Relaxed crystal structures

Ba3Zn3Ga2 (Cmcm), relaxed in r2SCAN:
{"group": "Cmcm", "cell": {"a": 4.448, "b": 12.682, "c": 16.515}, "sites": [["Ba", "4c", 0, 0.1362, 0.25], ["Ba", "8f", 0, 0.4357, 0.1027], ["Zn", "4c", 0, 0.8362, 0.25], ["Zn", "8f", 0, 0.179, 0.0324], ["Ga", "8f", 0, 0.2781, 0.6052]]}

Ca4Zn3Si (Pmm2), relaxed in r2SCAN:
{"group": "Pmm2", "cell": {"a": 4.224, "b": 4.371, "c": 11.135}, "sites": [["Ca", "1a", 0, 0, 0], ["Ca", "1b", 0, 0.5, 0.4913], ["Ca", "1c", 0.5, 0, 0.2714], ["Ca", "1d", 0.5, 0.5, 0.7908], ["Zn", "1a", 0, 0, 0.7025], ["Zn", "1b", 0, 0.5, 0.1944], ["Zn", "1c", 0.5, 0, 0.579], ["Si", "1d", 0.5, 0.5, 0.0711]]}

Ca4Zn3Si (Pmm2), relaxed in PBEsol:
{"group": "Pmm2", "cell": {"a": 4.193, "b": 4.317, "c": 11.019}, "sites": [["Ca", "1a", 0, 0, 0], ["Ca", "1b", 0, 0.5, 0.4926], ["Ca", "1c", 0.5, 0, 0.2745], ["Ca", "1d", 0.5, 0.5, 0.7917], ["Zn", "1a", 0, 0, 0.7041], ["Zn", "1b", 0, 0.5, 0.1963], ["Zn", "1c", 0.5, 0, 0.5784], ["Si", "1d", 0.5, 0.5, 0.0725]]}

Sr2ZnAl (R3m), relaxed in r2SCAN:
{"group": "R3m", "cell": {"a": 4.485, "c": 24.814}, "sites": [["Sr", "3a", 0, 0, 0], ["Sr", "3a", 0, 0, 0.175], ["Zn", "3a", 0, 0, 0.4206], ["Al", "3a", 0, 0, 0.7544]]}

Sr2ZnAl (Amm2), relaxed in r2SCAN:
{"group": "Amm2", "cell": {"a": 4.624, "b": 5.052, "c": 11.082}, "sites": [["Sr", "2a", 0, 0, 0.14], ["Sr", "2b", 0.5, 0, 0.8499], ["Zn", "2a", 0, 0, 0.4479], ["Al", "2b", 0.5, 0, 0.5425]]}

Ca3Zn3Ga2 (Cmcm), relaxed in r2SCAN:
{"group": "Cmcm", "cell": {"a": 4.462, "b": 10.595, "c": 14.949}, "sites": [["Ca", "4c", 0, 0.1109, 0.25], ["Ca", "8f", 0, 0.4019, 0.1032], ["Zn", "4c", 0, 0.8131, 0.25], ["Zn", "8f", 0, 0.1134, 0.0379], ["Ga", "8f", 0, 0.3028, 0.6012]]}

CaZn2Ga (Amm2), relaxed in r2SCAN:
{"group": "Amm2", "cell": {"a": 6.744, "b": 4.363, "c": 10.28}, "sites": [["Ca", "2a", 0, 0, 0], ["Ca", "2b", 0.5, 0, 0.1701], ["Zn", "2a", 0, 0, 0.2939], ["Zn", "2b", 0.5, 0, 0.8747], ["Zn", "4c", 0.1873, 0, 0.7142], ["Ga", "4c", 0.3078, 0, 0.4623]]}

CaZn2Ga (Pnma), relaxed in r2SCAN:
{"group": "Pnma", "cell": {"a": 6.806, "b": 4.36, "c": 10.127}, "sites": [["Ca", "4c", 0.2794, 0.25, 0.3351], ["Zn", "4c", 0.2225, 0.25, 0.041], ["Ga", "4c", 0.9159, 0.25, 0.8551], ["Zn", "4c", 0.5402, 0.25, 0.8991]]}

ZrAuZn2 (Fm-3m), relaxed in r2SCAN:
{"group": "Fm-3m", "cell": {"a": 6.408}, "sites": [["Zr", "4a", 0, 0, 0], ["Au", "4b", 0.5, 0.5, 0.5], ["Zn", "8c", 0.25, 0.25, 0.25]]}
